Relaxed structures from a DFT study of N on O's site in amorphous In-Ga-Zn oxide (In:Ga:Zn = 1:1:4)

They can include metastable forms and reference structures, such as a clean host or a free molecule. Learned potentials proposed many of the starting structures, and made any amorphous part.

A periodic cell (Ga12In12NO83Zn48, charge +1), relaxed in r2SCAN:
156
Lattice="12.4251 0 0 0 12.4251 0 0 0 12.4251" pbc="T T T"
Zn 5.753 1.862 0.22
Zn 5.902 9.222 0.203
O 4.123 0.656 0.317
Zn 3.682 4.42 0.252
O 6.337 4.922 0.295
Zn 10.802 3.356 0.505
O 9.783 10.238 0.529
O 2.33 10.796 0.584
O 1.943 3.515 0.671
N 5.433 3.776 0.763
Ga 1.18 12.294 0.868
Zn 7.891 4.1 0.997
O 4.294 8.421 0.981
Ga 10.557 8.653 0.968
O 11.209 5.208 1.132
O 2.884 6.026 1.19
O 11.782 12.089 1.186
O 12.358 8.623 1.274
Zn 7.589 7.365 1.392
O 9.001 0.384 1.451
In 0.883 5.36 1.498
O 7.065 9.451 1.677
Zn 8.379 10.855 1.652
O 9.448 7.495 1.799
Zn 3.383 9.996 2.121
O 6.166 1.476 2.244
O 10.802 2.487 2.155
Zn 4.38 0.668 2.319
Ga 10.656 0.688 2.266
O 1.67 0.857 2.266
Ga 2.053 2.637 2.311
Zn 10.191 5.914 2.633
In 4.13 7.012 2.584
Zn 5.462 3.353 2.715
O 8.453 4.693 2.674
O 6.314 6.892 2.827
O 3.716 2.474 3.044
Zn 7.667 0.684 3.061
O 0.524 6.508 3.205
O 1.061 3.829 3.283
O 2.785 8.611 3.28
O 3.871 11.517 3.28
Zn 9.522 3.276 3.425
In 0.619 8.574 3.385
Zn 6.618 8.813 3.416
O 8.417 11.361 3.479
O 0.749 10.673 3.619
Zn 1.975 12.088 3.949
O 10.954 0.407 4.035
Zn 7.235 5.538 4.016
O 10.996 8.991 4.011
O 8.259 2.003 4.381
O 5.885 4.109 4.441
O 3.503 6.287 4.413
Zn 1.647 5.453 4.471
O 9.762 6.208 4.467
Zn 0.199 2.68 4.697
In 11.392 10.936 4.7
O 5.336 9.094 4.806
O 10.802 3.308 4.894
O 8.075 8.735 4.903
Zn 4.868 11.124 4.936
O 1.627 1.266 5.024
Zn 3.286 2.362 4.981
Ga 9.825 7.961 4.966
Ga 8.181 10.654 5.099
Zn 9.903 1.476 5.281
Zn 6.624 2.426 5.364
In 3.338 8.433 5.361
Zn 10.936 5.129 5.57
O 6.652 11.577 5.587
O 4.916 1.601 5.699
O 2.727 4.116 5.791
O 1.268 8.582 5.832
In 4.637 5.166 5.897
O 0.302 5.771 6.036
O 6.949 6.019 5.984
O 3.232 10.626 6.028
O 9.688 10.743 6.143
In 6.459 8.034 6.352
O 0.001 11.563 6.469
O 4.525 7.198 6.687
O 10.418 7.863 6.741
O 0.287 2.838 6.846
Zn 0.005 7.559 6.813
Zn 1.398 10.252 6.827
Zn 7.99 4.79 7.002
In 0.998 0.917 7.075
O 10.25 1.224 7.099
O 7.349 2.953 7.211
O 9.861 4.855 7.272
Zn 4.429 2.04 7.446
In 1.41 4.572 7.385
Zn 6.911 11.492 7.429
Zn 10.777 11.841 7.553
Zn 10.965 3.184 7.699
Zn 9.22 9.13 7.738
O 7.22 9.46 7.657
O 2.925 0.703 7.833
O 4.571 4.158 7.844
Zn 3.801 11.307 7.778
Zn 8.617 1.747 8.041
Zn 3.944 7.304 8.527
O 3.929 9.328 8.475
In 10.444 6.359 8.611
O 12.193 4.715 8.708
O 2.423 6.046 8.671
O 5.482 11.529 8.721
O 8.014 0.024 8.765
Zn 6.168 3.486 8.78
O 1.08 10.33 8.819
O 12.172 7.632 8.854
O 10.253 10.47 8.894
O 12.379 0.522 9.002
O 8.922 7.665 9.122
O 5.127 1.914 9.302
O 9.82 2.655 9.305
Zn 3.484 4.545 9.521
Zn 11.825 9.422 9.485
In 5.885 9.564 9.484
O 5.571 7.507 9.575
Zn 3.267 1.31 9.709
O 7.289 4.717 9.672
Zn 2.644 9.62 9.786
Zn 6.252 0.453 9.874
Ga 8.935 11.332 9.902
O 2.401 3.007 9.984
Zn 1.182 6.849 9.969
Zn 11.13 1.499 10.107
Ga 0.948 11.837 10.097
O 2.877 11.767 10.248
Zn 8.877 3.943 10.399
Ga 12.016 4.488 10.475
O 10.297 5.317 10.526
O 7.869 9.978 10.543
Ga 8.675 8.289 10.816
In 6.173 6.016 10.854
O 9.956 0.046 11.033
O 4.071 5.597 11.095
O 2.076 8.296 11.062
O 12.299 10.546 11.163
O 11.882 2.894 11.351
O 4.998 10.273 11.353
Zn 1.419 2.482 11.54
O 0.499 5.772 11.489
O 0.997 0.6 11.623
O 6.91 0.833 11.558
O 10.389 8.112 11.553
O 7.309 7.541 11.884
Ga 3.78 11.537 11.87
Zn 11.005 6.38 12.016
Zn 3.359 7.237 12.075
Zn 8.626 1.211 12.187
O 8.96 3.145 12.204
Ga 10.951 11.367 12.157
Zn 1.042 9.326 12.344

A periodic cell (Ga12In12NO83Zn48, charge +1), relaxed in HSE06:
156
Lattice="12.4251 0 0 0 12.4251 0 0 0 12.4251" pbc="T T T"
Zn 5.734 1.867 0.222
Zn 5.86 9.192 0.187
O 4.113 0.643 0.314
Zn 3.672 4.426 0.263
O 6.323 4.9 0.305
Zn 10.812 3.367 0.518
O 9.814 10.243 0.551
O 2.323 10.801 0.587
O 1.929 3.522 0.691
N 5.431 3.793 0.763
Ga 1.186 12.302 0.86
Zn 7.885 4.096 0.998
O 4.262 8.422 0.988
Ga 10.559 8.648 0.976
O 11.237 5.215 1.139
O 2.881 6.028 1.212
O 11.788 12.105 1.166
O 12.359 8.63 1.275
Zn 7.589 7.379 1.38
O 8.987 0.368 1.465
In 0.893 5.358 1.529
O 7.068 9.405 1.606
Zn 8.359 10.842 1.605
O 9.446 7.508 1.81
Zn 3.368 10.007 2.137
Ga 10.649 0.681 2.242
O 6.145 1.499 2.232
O 10.8 2.473 2.159
Zn 4.377 0.672 2.314
O 1.649 0.864 2.263
Ga 2.037 2.638 2.32
Zn 10.17 5.919 2.62
In 4.127 7.029 2.591
Zn 5.435 3.354 2.717
O 8.457 4.688 2.678
O 6.3 6.917 2.82
O 3.694 2.47 3.044
Zn 7.64 0.698 3.051
O 0.556 6.528 3.205
O 1.071 3.843 3.297
O 2.786 8.617 3.295
O 3.873 11.528 3.288
Zn 9.519 3.26 3.431
In 0.627 8.581 3.373
Zn 6.648 8.867 3.388
O 8.072 11.278 3.416
O 0.768 10.673 3.629
Zn 1.982 12.107 3.942
O 10.818 0.31 3.998
Zn 7.199 5.552 3.987
O 11.021 8.994 4.019
O 8.25 1.993 4.378
O 5.866 4.125 4.444
O 3.52 6.302 4.417
Zn 1.666 5.481 4.48
O 9.795 6.225 4.463
Zn 0.225 2.729 4.736
In 11.428 10.923 4.707
O 5.345 9.097 4.779
O 10.806 3.296 4.901
O 8.089 8.75 4.901
Zn 4.885 11.124 4.94
O 1.619 1.274 5.036
Zn 3.281 2.378 4.98
Ga 9.832 7.974 4.961
Ga 8.164 10.681 5.088
Zn 9.906 1.461 5.269
Zn 6.622 2.449 5.371
In 3.351 8.447 5.362
Zn 10.937 5.132 5.564
O 4.912 1.631 5.7
O 6.647 11.567 5.658
O 2.732 4.134 5.807
O 1.29 8.583 5.847
In 4.635 5.178 5.9
O 0.305 5.773 6.035
O 6.961 6.036 5.965
O 3.26 10.616 6.05
O 9.691 10.789 6.076
In 6.466 8.043 6.304
O 0.014 11.575 6.468
O 4.544 7.211 6.673
O 10.419 7.881 6.734
Zn 0.001 7.566 6.797
Zn 1.418 10.259 6.822
O 0.31 2.843 6.865
Zn 8.014 4.805 6.962
In 1.004 0.921 7.086
O 10.251 1.233 7.091
O 7.374 2.974 7.207
O 9.879 4.869 7.275
Zn 4.427 2.049 7.447
In 1.407 4.593 7.381
Zn 6.934 11.448 7.48
Zn 10.759 11.837 7.514
Zn 10.971 3.184 7.695
O 7.217 9.412 7.666
O 2.925 0.703 7.835
O 4.585 4.177 7.843
Zn 9.203 9.084 7.763
Zn 3.82 11.305 7.8
Zn 8.628 1.748 8.046
Zn 3.965 7.299 8.514
O 3.93 9.318 8.492
In 10.467 6.347 8.622
O 12.205 4.718 8.711
O 2.431 6.037 8.661
O 8.031 0.023 8.782
Zn 6.181 3.495 8.76
O 12.17 7.634 8.845
O 1.091 10.342 8.815
O 5.497 11.502 8.757
O 10.245 10.466 8.862
O 12.395 0.534 9.005
O 8.946 7.63 9.137
O 5.143 1.91 9.284
O 9.834 2.655 9.306
Zn 11.836 9.44 9.449
Zn 3.484 4.545 9.527
In 5.877 9.539 9.492
O 5.554 7.5 9.618
Zn 3.283 1.312 9.706
O 7.273 4.685 9.732
Zn 2.645 9.623 9.795
Zn 6.265 0.458 9.875
Ga 8.946 11.316 9.901
O 2.426 3.002 10.011
Zn 1.184 6.847 9.952
Zn 11.134 1.493 10.115
Ga 0.955 11.843 10.092
O 2.876 11.765 10.25
Zn 8.891 3.936 10.413
Ga 12.022 4.479 10.472
O 10.312 5.309 10.526
O 7.886 9.954 10.528
Ga 8.675 8.26 10.82
In 6.163 5.997 10.869
O 9.959 0.027 11.035
O 4.069 5.594 11.106
O 2.067 8.291 11.06
O 12.303 10.549 11.15
O 4.981 10.266 11.348
O 11.887 2.895 11.354
O 0.507 5.765 11.468
O 1.012 0.6 11.619
O 6.906 0.85 11.563
Zn 1.42 2.488 11.551
O 10.376 8.098 11.577
O 7.319 7.495 11.868
Ga 3.772 11.53 11.869
Zn 11.04 6.376 12.005
Zn 3.339 7.226 12.082
Zn 8.62 1.202 12.196
O 8.973 3.137 12.223
Ga 10.964 11.36 12.152
Zn 1.037 9.329 12.337

A periodic cell (Ga12In12O84Zn48), relaxed in r2SCAN:
156
Lattice="12.4251 0 0 0 12.4251 0 0 0 12.4251" pbc="T T T"
Zn 3.933 4.422 0.313
Zn 5.912 9.405 0.287
O 4.087 0.603 0.38
Zn 5.794 1.595 0.355
Zn 10.687 3.363 0.501
O 9.756 10.168 0.465
O 2.289 10.803 0.575
O 2.107 3.542 0.677
O 5.6 3.55 0.874
Zn 7.532 4.047 0.883
Ga 10.557 8.552 0.879
Ga 1.156 12.316 0.856
O 4.298 8.488 1.01
O 11.096 5.231 1.053
O 3.021 6 1.139
Zn 7.502 7.115 1.164
O 12.336 8.638 1.249
O 11.762 12.066 1.178
In 0.87 5.468 1.27
O 9.014 0.346 1.478
O 9.355 7.47 1.732
Zn 8.451 10.824 1.712
O 6.843 9.864 1.869
O 10.771 2.482 2.14
Zn 3.373 9.982 2.107
Ga 10.675 0.688 2.285
O 1.64 0.88 2.258
O 6.167 1.274 2.347
Ga 2.065 2.667 2.308
Zn 4.3 0.606 2.384
O 8.336 4.615 2.6
Zn 10.079 5.848 2.596
In 4.115 7.045 2.594
O 6.314 6.853 2.723
Zn 5.528 3.13 2.843
Zn 7.738 0.551 3.145
O 3.709 2.428 3.083
O 0.598 6.49 3.069
O 1.04 3.793 3.298
O 2.742 8.609 3.284
O 3.768 11.472 3.319
Zn 9.451 3.261 3.376
In 0.584 8.558 3.359
Zn 6.655 8.72 3.356
O 0.675 10.66 3.609
O 8.832 11.325 3.56
Zn 1.877 12.088 3.945
Zn 7.26 5.514 4.021
O 11.104 0.503 4.052
O 10.996 8.934 4.051
O 8.256 1.949 4.393
O 5.898 4.104 4.449
Zn 1.619 5.405 4.403
O 9.724 6.163 4.441
O 3.487 6.252 4.391
In 11.291 10.946 4.648
Zn 0.142 2.645 4.652
O 10.759 3.336 4.846
O 5.323 9 4.766
O 8.066 8.68 4.873
Zn 4.859 11.006 4.881
O 1.603 1.26 5.043
Zn 3.256 2.34 5.018
Ga 9.809 7.905 4.977
Ga 8.205 10.574 5.071
Zn 9.943 1.523 5.276
Zn 6.652 2.44 5.415
In 3.307 8.392 5.353
O 6.671 11.541 5.435
Zn 10.9 5.108 5.602
O 4.924 1.633 5.73
O 2.728 4.107 5.827
O 1.25 8.565 5.841
In 4.631 5.147 5.893
O 0.296 5.762 6.014
O 6.953 6.012 6.006
O 3.245 10.582 6.04
O 9.671 10.683 6.186
In 6.426 8.011 6.378
O 12.416 11.561 6.431
O 4.481 7.172 6.669
Zn 12.401 7.54 6.802
O 10.391 7.835 6.762
Zn 1.382 10.263 6.78
O 0.267 2.882 6.867
In 0.949 0.941 7.078
O 10.306 1.22 7.078
O 7.371 2.976 7.201
Zn 7.956 4.88 7.23
O 9.88 4.915 7.333
Zn 6.892 11.535 7.316
In 1.418 4.607 7.417
Zn 4.388 2.089 7.463
Zn 10.783 11.838 7.511
O 7.211 9.517 7.574
Zn 9.201 9.168 7.723
O 2.898 0.735 7.834
Zn 11.02 3.284 7.816
Zn 3.781 11.333 7.759
O 4.582 4.168 7.865
Zn 8.679 1.801 7.969
Zn 3.966 7.321 8.521
O 3.946 9.336 8.499
O 5.49 11.562 8.637
O 8.007 0.095 8.655
In 10.416 6.436 8.689
Zn 6.177 3.463 8.777
O 12.254 4.753 8.81
O 2.487 6.048 8.752
O 1.109 10.363 8.805
O 12.192 7.651 8.87
O 10.282 10.499 8.882
O 12.388 0.553 9.013
O 8.864 7.75 9.166
O 5.147 1.918 9.314
O 9.848 2.638 9.309
O 5.733 7.522 9.319
O 7.408 4.77 9.415
Zn 11.861 9.462 9.434
In 5.905 9.613 9.462
Zn 3.59 4.596 9.613
Zn 3.274 1.332 9.716
Zn 6.276 0.448 9.83
Zn 2.654 9.64 9.793
Ga 8.984 11.48 9.805
Zn 1.2 6.871 10.007
O 2.512 3.05 10.059
Ga 0.949 11.865 10.102
Zn 11.201 1.566 10.164
O 2.869 11.807 10.246
Zn 8.851 3.89 10.405
O 7.865 10.188 10.423
O 10.278 5.29 10.505
Ga 12.023 4.635 10.614
In 6.497 6.212 10.692
Ga 8.646 8.546 10.826
O 9.999 0.076 11.028
O 2.159 8.294 11.083
O 4.457 5.602 11.164
O 12.304 10.541 11.152
O 4.963 10.297 11.316
O 11.904 2.97 11.4
O 6.925 0.746 11.54
O 0.751 5.717 11.532
O 10.248 7.956 11.546
O 0.983 0.647 11.62
Zn 1.442 2.554 11.567
O 7.11 8.053 11.827
Ga 3.742 11.524 11.871
Zn 3.506 7.239 12.059
Zn 8.634 1.158 12.204
O 8.867 3.07 12.193
Zn 9.814 6.117 12.197
Ga 10.933 11.335 12.151
O 7.844 5.644 12.253
Zn 1.056 9.302 12.331

A periodic cell (Ga12In12NO83Zn48, net moment 1 μB), relaxed in r2SCAN:
156
Lattice="12.4251 0 0 0 12.4251 0 0 0 12.4251" pbc="T T T"
Zn 5.768 1.636 0.242
Zn 3.943 4.4 0.308
Zn 5.927 9.361 0.282
O 4.104 0.571 0.384
Zn 10.707 3.324 0.541
O 9.726 10.183 0.481
O 2.147 3.506 0.574
O 2.278 10.811 0.564
N 5.583 3.507 0.825
Ga 10.561 8.58 0.85
Ga 1.141 12.323 0.829
Zn 7.52 3.957 0.928
O 4.292 8.474 1.022
O 11.183 5.165 1.061
O 3.001 5.987 1.166
O 11.742 12.077 1.153
In 0.919 5.378 1.264
Zn 7.584 6.969 1.257
O 12.33 8.697 1.261
O 9 0.392 1.472
O 9.495 7.347 1.695
Zn 8.417 10.869 1.713
O 6.787 9.954 1.878
Zn 3.349 9.974 2.095
O 1.568 0.92 2.233
O 10.877 2.484 2.215
Ga 2.15 2.66 2.206
Ga 10.655 0.684 2.271
O 6.184 1.33 2.315
Zn 4.382 0.58 2.376
O 8.216 4.555 2.634
In 4.111 7.042 2.608
Zn 10.734 6.106 2.738
O 6.308 6.862 2.748
Zn 5.539 3.203 2.817
Zn 7.768 0.637 3.135
O 3.737 2.409 3.062
O 1.077 3.842 3.12
O 0.347 6.482 3.056
O 2.685 8.598 3.263
Zn 6.634 8.744 3.312
O 3.74 11.483 3.3
Zn 9.483 3.4 3.379
In 0.55 8.595 3.372
O 0.64 10.698 3.611
O 8.865 11.375 3.554
Zn 1.86 12.118 3.914
O 11.124 0.56 4.047
Zn 7.267 5.495 4.044
Zn 12.414 2.454 4.143
O 10.961 8.953 4.051
O 8.25 2.001 4.412
Zn 1.529 5.364 4.423
O 9.822 6.163 4.424
O 3.38 6.257 4.382
O 5.83 4.122 4.474
O 5.277 8.978 4.718
In 11.257 10.977 4.653
O 10.815 3.345 4.815
O 8.056 8.695 4.829
Zn 4.831 10.987 4.861
O 1.506 1.322 4.966
Zn 3.199 2.348 4.99
Ga 9.792 7.901 4.994
Ga 8.206 10.591 5.041
Zn 9.924 1.582 5.294
In 3.266 8.381 5.349
Zn 6.617 2.458 5.416
O 6.646 11.514 5.409
O 4.878 1.642 5.7
Zn 10.904 5.077 5.662
O 2.659 4.096 5.813
O 1.204 8.574 5.814
In 4.547 5.133 5.88
O 0.294 5.766 6.037
O 7.013 6.029 5.988
O 3.218 10.563 6.014
O 9.65 10.702 6.18
In 6.421 8.008 6.309
O 12.393 11.581 6.42
O 4.484 7.155 6.646
Zn 12.375 7.548 6.815
O 10.362 7.841 6.774
Zn 1.351 10.275 6.763
In 0.89 0.986 7.027
O 10.276 1.227 7.085
O 0.247 2.902 7.129
O 7.344 2.978 7.207
Zn 7.936 4.884 7.257
Zn 6.878 11.506 7.292
Zn 4.349 2.087 7.438
O 9.86 4.911 7.365
In 1.389 4.602 7.469
Zn 10.771 11.848 7.534
O 7.184 9.485 7.559
Zn 9.168 9.142 7.738
Zn 3.747 11.324 7.736
O 2.85 0.717 7.778
O 4.549 4.161 7.848
Zn 10.981 3.306 7.914
Zn 8.649 1.797 7.979
Zn 3.977 7.305 8.51
O 3.928 9.318 8.466
O 7.981 0.072 8.64
O 5.463 11.546 8.604
O 2.484 6.049 8.745
In 10.42 6.427 8.742
Zn 6.142 3.462 8.772
O 1.101 10.355 8.79
O 12.202 4.901 8.871
O 12.182 7.684 8.863
O 10.245 10.482 8.875
O 12.324 0.502 8.999
O 8.834 7.713 9.178
O 5.114 1.903 9.293
O 9.786 2.63 9.351
O 7.37 4.752 9.448
O 5.687 7.52 9.409
Zn 11.836 9.474 9.435
In 5.878 9.605 9.446
Zn 3.576 4.596 9.616
Zn 3.234 1.317 9.66
Zn 6.249 0.435 9.794
Zn 2.639 9.613 9.769
Ga 8.942 11.45 9.802
O 2.464 3.047 9.952
Zn 1.174 6.86 9.991
Ga 0.937 11.854 10.074
Zn 11.176 1.552 10.152
O 2.866 11.804 10.227
O 7.835 10.144 10.418
Zn 8.821 3.904 10.47
O 10.234 5.302 10.591
Ga 11.986 4.662 10.671
In 6.487 6.196 10.747
Ga 8.634 8.51 10.841
O 9.963 0.051 11.016
O 2.148 8.287 11.078
O 12.29 10.536 11.145
O 4.427 5.594 11.176
O 4.944 10.252 11.314
O 11.89 2.961 11.385
O 6.9 0.658 11.521
Zn 1.425 2.545 11.477
O 0.776 5.716 11.538
O 10.264 7.969 11.53
O 0.975 0.641 11.587
O 7.164 8.001 11.925
Ga 3.744 11.507 11.853
Zn 3.479 7.231 12.069
Ga 10.915 11.326 12.135
Zn 8.601 1.137 12.159
O 8.901 3.028 12.239
O 7.824 5.558 12.284
Zn 9.829 6.107 12.318
Zn 1.053 9.3 12.32

A periodic cell (Ga12In12NO83Zn48, net moment 1 μB), relaxed in HSE06:
156
Lattice="12.4251 0 0 0 12.4251 0 0 0 12.4251" pbc="T T T"
Zn 5.768 1.611 0.234
Zn 3.919 4.396 0.305
Zn 5.916 9.337 0.275
O 4.105 0.553 0.374
O 9.737 10.193 0.484
Zn 10.718 3.321 0.558
O 2.125 3.515 0.591
O 2.271 10.812 0.571
N 5.583 3.508 0.812
Ga 10.554 8.588 0.839
Ga 1.139 12.324 0.828
Zn 7.543 3.95 0.935
O 4.277 8.471 1.032
O 11.196 5.164 1.058
O 11.739 12.092 1.148
O 2.998 5.987 1.179
In 0.922 5.384 1.254
Zn 7.586 6.964 1.252
O 12.32 8.711 1.256
O 8.994 0.398 1.46
O 9.5 7.352 1.684
Zn 8.405 10.871 1.694
O 6.786 9.94 1.857
Zn 3.344 9.981 2.11
O 1.573 0.925 2.223
O 10.866 2.472 2.232
Ga 2.132 2.669 2.217
Ga 10.637 0.673 2.272
O 6.167 1.359 2.3
Zn 4.364 0.6 2.365
In 4.098 7.049 2.61
O 8.19 4.538 2.66
Zn 10.76 6.137 2.724
O 6.291 6.87 2.735
Zn 5.534 3.207 2.842
O 0.367 6.501 3.029
Zn 7.748 0.655 3.122
O 3.722 2.426 3.056
O 1.065 3.848 3.128
O 2.68 8.6 3.272
Zn 6.633 8.748 3.303
O 3.745 11.495 3.303
Zn 9.463 3.383 3.4
In 0.553 8.608 3.35
O 8.805 11.398 3.529
O 0.654 10.696 3.623
Zn 1.861 12.135 3.908
O 11.101 0.53 4.041
Zn 7.235 5.51 4.041
Zn 12.395 2.464 4.135
O 10.981 8.966 4.055
O 8.235 1.995 4.421
Zn 1.525 5.38 4.415
O 9.855 6.188 4.409
O 3.378 6.268 4.38
O 5.806 4.148 4.496
O 5.273 8.965 4.71
In 11.291 10.973 4.67
O 10.804 3.338 4.835
O 8.067 8.711 4.812
Zn 4.832 10.977 4.862
O 1.491 1.332 4.972
Zn 3.184 2.365 4.984
Ga 9.798 7.918 4.984
Ga 8.212 10.603 5.025
Zn 9.916 1.563 5.288
In 3.268 8.38 5.349
Zn 6.612 2.484 5.437
O 6.644 11.485 5.434
O 4.867 1.673 5.697
Zn 10.889 5.087 5.657
O 2.648 4.111 5.823
O 1.222 8.57 5.83
In 4.517 5.136 5.885
O 0.287 5.769 6.03
O 7.058 6.058 5.985
O 3.238 10.546 6.032
O 9.666 10.721 6.143
In 6.427 8.009 6.279
O 12.412 11.59 6.427
O 4.499 7.151 6.632
Zn 12.367 7.553 6.803
O 10.363 7.852 6.76
Zn 1.365 10.272 6.766
In 0.899 0.991 7.036
O 10.275 1.233 7.083
O 0.272 2.899 7.182
O 7.365 2.993 7.213
Zn 7.95 4.902 7.264
Zn 6.893 11.459 7.311
Zn 4.339 2.09 7.437
O 9.877 4.925 7.376
In 1.371 4.622 7.458
Zn 10.77 11.849 7.517
O 7.185 9.445 7.56
Zn 9.165 9.116 7.746
O 2.849 0.712 7.783
O 4.551 4.169 7.845
Zn 3.757 11.316 7.752
Zn 10.979 3.304 7.904
Zn 8.655 1.79 7.991
Zn 3.994 7.296 8.497
O 3.926 9.302 8.483
O 7.993 0.057 8.637
O 5.474 11.514 8.616
O 2.487 6.039 8.732
Zn 6.145 3.466 8.753
In 10.44 6.422 8.755
O 1.104 10.357 8.795
O 12.217 4.92 8.886
O 12.177 7.687 8.859
O 10.238 10.479 8.857
O 12.336 0.503 9.002
O 8.852 7.69 9.18
O 5.129 1.893 9.27
O 9.795 2.633 9.353
O 5.681 7.512 9.443
Zn 11.837 9.485 9.424
O 7.361 4.747 9.47
In 5.867 9.584 9.455
Zn 3.568 4.591 9.614
Zn 3.254 1.307 9.664
Zn 6.263 0.43 9.775
Zn 2.635 9.607 9.776
Ga 8.944 11.434 9.8
O 2.503 3.029 10.001
Zn 1.172 6.847 9.979
Ga 0.938 11.853 10.074
Zn 11.18 1.549 10.152
O 2.862 11.794 10.235
O 7.838 10.125 10.401
Zn 8.832 3.911 10.474
O 10.246 5.304 10.593
Ga 11.987 4.658 10.678
In 6.48 6.18 10.758
Ga 8.623 8.491 10.83
O 9.967 0.036 11.007
O 2.14 8.276 11.078
O 12.288 10.541 11.143
O 4.43 5.586 11.184
O 4.934 10.242 11.315
O 11.893 2.961 11.387
O 6.914 0.668 11.5
Zn 1.422 2.542 11.49
O 0.777 5.712 11.54
O 10.25 7.973 11.532
O 0.981 0.634 11.59
O 7.16 7.985 11.913
Ga 3.735 11.492 11.856
Zn 8.611 1.138 12.143
Zn 3.473 7.225 12.074
Ga 10.92 11.331 12.136
O 8.917 3.027 12.241
O 7.824 5.555 12.286
Zn 9.831 6.108 12.319
Zn 1.049 9.304 12.313

A periodic cell (Ga12In12NO83Zn48, charge -1), relaxed in r2SCAN:
156
Lattice="12.4251 0 0 0 12.4251 0 0 0 12.4251" pbc="T T T"
Zn 5.71 1.689 0.294
Zn 4.027 4.46 0.309
Zn 5.929 9.375 0.305
O 4.067 0.542 0.418
Zn 10.694 3.343 0.529
O 9.71 10.196 0.485
O 2.171 3.522 0.571
O 2.257 10.806 0.567
N 5.595 3.546 0.83
Ga 1.147 12.337 0.819
Zn 7.464 4.014 0.873
Ga 10.547 8.597 0.868
O 11.195 5.181 1.045
O 4.284 8.495 1.032
O 2.993 6.016 1.142
O 11.745 12.079 1.143
Zn 7.604 6.94 1.247
In 0.935 5.364 1.257
O 12.317 8.713 1.273
O 9.012 0.387 1.495
O 9.491 7.376 1.725
Zn 8.412 10.885 1.735
O 6.798 9.947 1.904
Zn 3.328 9.97 2.101
O 1.497 0.947 2.235
O 10.889 2.499 2.201
Ga 2.188 2.655 2.191
Ga 10.672 0.7 2.261
Zn 4.427 0.529 2.405
O 6.204 1.222 2.4
O 8.261 4.614 2.587
In 4.11 7.033 2.596
Zn 5.499 3.173 2.745
Zn 10.721 6.099 2.725
O 6.303 6.859 2.73
O 0.352 6.478 3.049
O 3.717 2.33 3.104
O 1.104 3.845 3.104
Zn 7.777 0.595 3.199
O 2.681 8.584 3.271
Zn 6.641 8.721 3.327
O 3.703 11.458 3.324
Zn 9.471 3.407 3.357
In 0.546 8.588 3.381
O 0.627 10.693 3.623
O 8.915 11.337 3.589
Zn 1.835 12.133 3.894
O 11.135 0.571 4.038
Zn 7.228 5.45 4
Zn 0.002 2.453 4.098
O 10.965 8.948 4.071
O 8.278 2.018 4.417
Zn 1.54 5.357 4.411
O 3.392 6.244 4.374
O 9.856 6.158 4.433
O 5.815 4.084 4.452
In 11.229 10.983 4.642
O 5.287 8.971 4.737
O 10.834 3.352 4.787
O 8.059 8.672 4.848
Zn 4.828 10.981 4.868
O 1.492 1.315 4.977
Zn 3.204 2.318 5.005
Ga 9.798 7.887 5.002
Ga 8.203 10.564 5.065
Zn 9.952 1.608 5.293
Zn 6.607 2.44 5.383
In 3.273 8.369 5.351
O 6.653 11.51 5.411
O 4.883 1.606 5.728
Zn 10.93 5.065 5.657
O 2.67 4.082 5.811
O 1.21 8.571 5.817
In 4.563 5.115 5.869
O 0.314 5.765 6.034
O 6.991 6.006 5.969
O 3.231 10.546 6.043
O 9.645 10.687 6.206
In 6.419 7.987 6.34
O 12.38 11.577 6.417
O 4.477 7.139 6.646
Zn 1.348 10.283 6.746
Zn 12.387 7.543 6.818
O 10.37 7.836 6.785
In 0.879 0.984 7.026
O 10.271 1.225 7.084
O 0.247 2.902 7.134
O 7.331 2.968 7.195
Zn 7.933 4.866 7.235
O 9.86 4.91 7.35
Zn 6.867 11.523 7.3
Zn 4.349 2.086 7.45
In 1.409 4.594 7.463
O 7.188 9.5 7.549
Zn 10.769 11.851 7.541
Zn 9.174 9.157 7.742
O 2.837 0.714 7.79
Zn 3.747 11.325 7.756
Zn 10.987 3.317 7.922
O 4.546 4.158 7.853
Zn 8.645 1.805 7.976
Zn 4.004 7.29 8.522
O 3.936 9.302 8.492
O 5.463 11.547 8.622
O 7.969 0.087 8.654
O 2.485 6.06 8.732
In 10.421 6.434 8.722
Zn 6.142 3.457 8.775
O 12.215 4.908 8.849
O 1.095 10.367 8.784
O 12.186 7.692 8.864
O 10.242 10.498 8.891
O 12.308 0.507 9.002
O 8.854 7.735 9.182
O 5.11 1.899 9.3
O 9.785 2.644 9.345
O 5.771 7.51 9.319
O 7.373 4.751 9.432
Zn 11.833 9.481 9.438
In 5.887 9.601 9.451
Zn 3.574 4.61 9.625
Zn 3.228 1.324 9.669
Zn 6.239 0.435 9.836
Zn 2.629 9.623 9.768
Ga 8.935 11.467 9.812
O 2.454 3.059 9.933
Zn 1.182 6.867 9.984
Ga 0.931 11.864 10.073
Zn 11.158 1.558 10.165
O 2.864 11.799 10.232
O 7.834 10.152 10.421
Zn 8.819 3.923 10.477
Ga 12.002 4.662 10.649
O 10.258 5.308 10.558
In 6.49 6.202 10.736
Ga 8.627 8.514 10.85
O 9.94 0.073 11.031
O 4.41 5.691 11.119
O 2.123 8.308 11.078
O 12.275 10.552 11.142
O 4.938 10.237 11.318
O 11.898 2.969 11.378
Zn 1.44 2.567 11.486
O 0.784 5.716 11.523
O 10.265 7.991 11.542
O 6.846 0.647 11.576
O 0.984 0.657 11.578
O 7.14 8.018 11.919
Ga 3.742 11.496 11.863
Zn 3.473 7.267 12.059
Ga 10.896 11.34 12.135
Zn 8.537 1.156 12.21
O 8.904 3.035 12.231
O 7.913 5.609 12.218
Zn 9.87 6.125 12.289
Zn 1.028 9.312 12.324
